Relaxed structures: I4/mmm In(110) on P6/mmm VB2(10-12)

8 cells of In(110) on 5 of VB2(10-12), with [1-1-1] along [4-2-2-3]; the film is strained by +1.1% and +0.0% in the plane and −0.9% along its normal. The learned potential PET-MAD placed the film on the substrate, for up to three pairs of terminations. DFT then relaxed up to 6 Å on each side of the interface, with the rest of the substrate held and the rest of the film rigid, and the same atoms of each slab alone.

The interface (B80In40V40), relaxed in r2SCAN+rVV10:
160
Lattice="2.9856 5.9825 0 -11.9423 5.9825 0 0 0 34.56" pbc="T T F"
B -5.971 3.698 6.828
B -2.985 3.698 6.828
B 0 3.698 6.828
B -8.956 9.681 6.828
B -5.971 9.681 6.828
B -7.464 4.518 7.048
B -4.478 4.518 7.048
B -1.492 4.518 7.048
B 1.493 4.518 7.048
B -7.464 10.501 7.048
V -4.479 2.404 7.632
V -1.494 2.404 7.632
V -10.45 8.386 7.632
V -7.465 8.386 7.632
V -4.479 8.386 7.632
B -10.45 6.064 7.796
B -7.464 6.064 7.796
B -4.479 6.064 7.796
B -1.493 6.064 7.796
B 1.493 6.064 7.796
B 0 0.807 8.263
B -8.957 6.79 8.263
B -5.972 6.79 8.263
B -2.986 6.79 8.263
B 0 6.79 8.263
V -8.956 4.554 8.866
V -5.971 4.554 8.866
V -2.985 4.554 8.866
V 0.001 4.554 8.866
V -8.956 10.537 8.866
B -2.986 2.274 9.265
B 0 2.274 9.265
B -8.957 8.256 9.265
B -5.971 8.256 9.265
B -2.986 8.256 9.265
B -4.478 3.039 9.699
B -1.493 3.039 9.699
B 1.493 3.039 9.699
B -7.464 9.022 9.699
B -4.478 9.022 9.699
V -1.493 0.786 10.121
V -10.45 6.769 10.121
V -7.464 6.769 10.121
V -4.478 6.769 10.121
V -1.493 6.769 10.121
B -7.464 4.54 10.554
B -4.479 4.54 10.554
B -1.493 4.54 10.554
B 1.493 4.54 10.554
B -7.464 10.522 10.554
B -8.957 5.282 10.981
B -5.971 5.282 10.981
B -2.986 5.282 10.981
B 0 5.282 10.981
B -8.957 11.265 10.981
V -5.971 3.025 11.412
V -2.986 3.025 11.412
V 0 3.025 11.412
V -8.957 9.008 11.412
V -5.971 9.008 11.412
B -0.001 0.781 11.855
B -8.958 6.764 11.852
B -5.971 6.764 11.852
B -2.985 6.763 11.853
B 0 6.763 11.854
B -1.493 1.522 12.28
B -10.451 7.505 12.281
B -7.464 7.506 12.276
B -4.479 7.506 12.277
B -1.493 7.505 12.277
V -10.448 5.257 12.713
V -7.462 5.261 12.718
V -4.478 5.259 12.713
V -1.491 5.256 12.715
V 1.493 5.258 12.715
B -4.479 3.011 13.148
B 1.492 3.012 13.149
B -7.464 8.993 13.15
B -4.478 8.995 13.148
B -1.494 3.01 13.15
B -5.972 3.758 13.585
B -2.987 3.754 13.586
B 0 3.755 13.59
B -8.959 9.738 13.589
B -5.97 9.74 13.585
V -2.985 1.506 13.986
V -0.002 1.508 13.993
V -8.957 7.486 13.982
V -5.973 7.489 13.982
V -2.988 7.483 13.978
B -8.956 5.244 14.494
B -5.972 5.244 14.495
B -2.987 5.237 14.496
B -0.001 5.24 14.493
B -8.958 11.225 14.493
B -10.448 5.994 14.912
B -7.464 6.003 14.923
B -4.478 5.992 14.923
B -1.497 5.994 14.913
B 1.492 5.996 14.931
V -4.48 3.705 15.232
V -1.494 3.699 15.244
V 1.496 3.708 15.236
V -7.465 9.692 15.241
V -4.479 9.695 15.241
B -4.477 7.546 15.843
B -10.448 7.554 15.828
B -1.499 1.554 15.922
B -1.496 7.549 15.864
B -7.464 7.556 15.892
B -5.967 8.275 16.148
B -2.986 8.27 16.139
B -2.989 2.273 16.178
B -0.006 2.281 16.196
B -8.958 8.275 16.157
V 0.014 0.102 16.498
V -8.962 6.098 16.509
V -5.975 6.104 16.513
V -2.976 6.093 16.522
V -0.018 6.078 16.497
In -1.445 4.087 18.092
In -4.449 4.281 18.144
In -7.464 4.335 18.173
In -7.487 10.275 18.193
In 1.475 4.86 18.468
In -10.62 7.639 18.453
In -4.457 7.406 18.576
In -1.338 7.225 18.695
In -7.544 7.394 18.785
In -2.086 2.13 20.435
In -5.874 3.333 20.781
In -11.807 6.056 20.829
In -8.783 5.284 20.896
In 1.358 3.332 21.064
In -1.575 5.257 21.071
In -4.781 6.436 21.255
In -0.921 2.826 23.275
In -3.907 4.322 23.275
In -6.892 5.817 23.275
In 0.572 5.817 23.275
In -9.878 7.313 23.275
In -2.414 7.313 23.275
In -5.399 8.808 23.275
In -8.385 10.304 23.275
In -0.174 0.577 25.589
In -3.159 2.073 25.589
In -6.145 3.568 25.589
In 1.319 3.568 25.589
In -9.13 5.064 25.589
In -1.666 5.064 25.589
In -4.652 6.56 25.589
In -7.638 8.055 25.589
In -0.92 2.825 27.904
In -3.905 4.32 27.904
In -6.891 5.816 27.904
In 0.573 5.816 27.904
In -9.877 7.311 27.904
In -2.413 7.311 27.904
In -5.398 8.807 27.904
In -8.384 10.303 27.904

The strained slab of I4/mmm In(110) alone (In40), relaxed in r2SCAN+rVV10:
40
Lattice="2.9856 5.9825 0 -11.9423 5.9825 0 0 0 22.4" pbc="T T F"
In -0.828 2.667 6.48
In -3.821 4.151 6.48
In -6.811 5.67 6.481
In 0.664 5.663 6.481
In -2.33 7.146 6.482
In -9.79 7.165 6.487
In -5.308 8.652 6.484
In -8.291 10.153 6.482
In -0.08 0.434 8.833
In -3.07 1.915 8.831
In -6.056 3.413 8.829
In 1.418 3.425 8.831
In -9.037 4.915 8.831
In -1.572 4.903 8.828
In -4.558 6.397 8.831
In -7.54 7.907 8.834
In -0.8 2.68 11.207
In -3.786 4.176 11.207
In -6.771 5.671 11.207
In 0.693 5.671 11.207
In -9.757 7.167 11.207
In -2.293 7.167 11.207
In -5.278 8.663 11.207
In -8.264 10.158 11.207
In -0.053 0.431 13.521
In -3.038 1.927 13.521
In -6.024 3.423 13.521
In 1.44 3.423 13.521
In -9.009 4.918 13.521
In -1.545 4.918 13.521
In -4.531 6.414 13.521
In -7.517 7.91 13.521
In -0.799 2.679 15.836
In -3.784 4.174 15.836
In -6.77 5.67 15.836
In 0.694 5.67 15.836
In -9.756 7.166 15.836
In -2.292 7.166 15.836
In -5.277 8.661 15.836
In -8.263 10.157 15.836

The interface (B80In40V40), relaxed in r2SCAN+rVV10:
160
Lattice="2.9856 5.9825 0 -11.9423 5.9825 0 0 0 34.56" pbc="T T F"
V -0.001 0.031 6.931
V -8.958 6.013 6.931
V -5.972 6.013 6.931
V -2.987 6.013 6.931
V -0.001 6.013 6.931
B -5.972 3.776 7.213
B -2.987 3.776 7.213
B -0.001 3.776 7.213
B -8.958 9.759 7.213
B -5.972 9.759 7.213
B -7.466 4.508 7.391
B -4.48 4.508 7.391
B -1.495 4.508 7.391
B 1.491 4.508 7.391
B -7.466 10.491 7.391
V -4.479 2.353 8.127
V -1.494 2.353 8.127
V -10.45 8.335 8.127
V -7.465 8.335 8.127
V -4.479 8.335 8.127
B -10.451 6.046 8.449
B -7.465 6.046 8.449
B -4.479 6.046 8.449
B -1.494 6.046 8.449
B 1.492 6.046 8.449
B -0.001 0.824 8.897
B -8.958 6.807 8.897
B -5.972 6.807 8.897
B -2.987 6.807 8.897
B -0.001 6.807 8.897
V -8.957 4.548 9.399
V -5.971 4.548 9.399
V -2.985 4.548 9.399
V 0 4.548 9.399
V -8.957 10.53 9.399
B -2.986 2.311 9.788
B -0.001 2.311 9.788
B -8.957 8.293 9.788
B -5.972 8.293 9.788
B -2.986 8.293 9.788
B -4.479 3.057 10.214
B -1.493 3.057 10.214
B 1.493 3.057 10.214
B -7.464 9.04 10.214
B -4.479 9.04 10.214
V -1.493 0.797 10.646
V -10.45 6.779 10.646
V -7.464 6.779 10.646
V -4.479 6.779 10.646
V -1.493 6.779 10.646
B -7.464 4.539 11.083
B -4.479 4.539 11.083
B -1.493 4.539 11.083
B 1.492 4.539 11.083
B -7.464 10.522 11.083
B -8.957 5.271 11.514
B -5.971 5.271 11.514
B -2.986 5.271 11.514
B 0 5.271 11.514
B -8.957 11.254 11.514
V -5.972 3.023 11.962
V -2.987 3.023 11.961
V -0.001 3.023 11.961
V -8.957 9.007 11.962
V -5.972 9.007 11.96
B -0.001 0.777 12.388
B -8.959 6.761 12.388
B -5.973 6.764 12.38
B -2.985 6.761 12.387
B -0.001 6.759 12.39
B -1.494 1.524 12.821
B -10.45 7.508 12.82
B -7.466 7.509 12.815
B -4.478 7.508 12.815
B -1.493 7.507 12.821
V -10.446 5.266 13.237
V -7.467 5.266 13.23
V -4.479 5.267 13.233
V -1.497 5.269 13.24
V 1.492 5.267 13.236
B -4.478 3.015 13.69
B -1.494 3.018 13.685
B 1.492 3.018 13.685
B -7.467 9 13.684
B -4.479 8.999 13.685
B -5.974 3.78 14.117
B -2.989 3.781 14.127
B -0.001 3.783 14.123
B -8.954 9.763 14.129
B -5.97 9.764 14.122
V -2.981 1.516 14.543
V 0.001 1.512 14.536
V -5.976 7.514 14.51
V -2.983 7.494 14.545
V -8.962 7.499 14.552
B -5.974 5.278 15.025
B -8.962 5.26 15.085
B -2.984 5.262 15.09
B -0.003 5.264 15.095
B -8.956 11.243 15.092
B -10.45 5.993 15.5
B -7.471 6.01 15.485
B -4.478 6.008 15.491
B -1.494 5.996 15.53
B 1.494 5.995 15.502
V -4.5 3.712 15.746
V -1.492 3.71 15.736
V 1.496 3.707 15.734
V -7.449 9.676 15.75
V -4.477 9.688 15.757
B -1.492 1.552 16.328
B -10.459 7.532 16.326
B -7.457 7.518 16.342
B -4.475 7.528 16.327
B -1.501 7.536 16.336
B -2.996 2.295 16.646
B -0.002 2.28 16.65
B -5.966 8.233 16.64
B -2.992 8.302 16.626
B -8.95 8.267 16.663
In -6.085 5.523 17.764
In -8.891 10.379 18.145
In -0.072 4.067 18.241
In -3.116 4.226 18.199
In -5.854 10 18.295
In 0.722 6.87 18.517
In -9.808 7.031 18.578
In -2.759 7.172 18.665
In -6.502 3.362 20.518
In -5.08 6.232 20.513
In -7.398 8.386 20.464
In -0.17 0.755 20.634
In -1.414 5.388 20.741
In -3.257 2.618 20.776
In 1.537 3.596 20.753
In -8.954 5.449 20.956
In -0.816 3.159 23.035
In -3.801 4.655 23.035
In -6.787 6.151 23.035
In 0.677 6.151 23.035
In -9.773 7.646 23.035
In -2.309 7.646 23.035
In -5.294 9.142 23.035
In -8.28 10.637 23.035
In -0.068 0.911 25.349
In -3.054 2.406 25.349
In -6.04 3.902 25.349
In 1.424 3.902 25.349
In -9.025 5.397 25.349
In -1.561 5.397 25.349
In -4.547 6.893 25.349
In -7.532 8.389 25.349
In -0.815 3.158 27.664
In -3.8 4.654 27.664
In -6.786 6.149 27.664
In 0.678 6.149 27.664
In -9.771 7.645 27.664
In -2.307 7.645 27.664
In -5.293 9.14 27.664
In -8.279 10.636 27.664
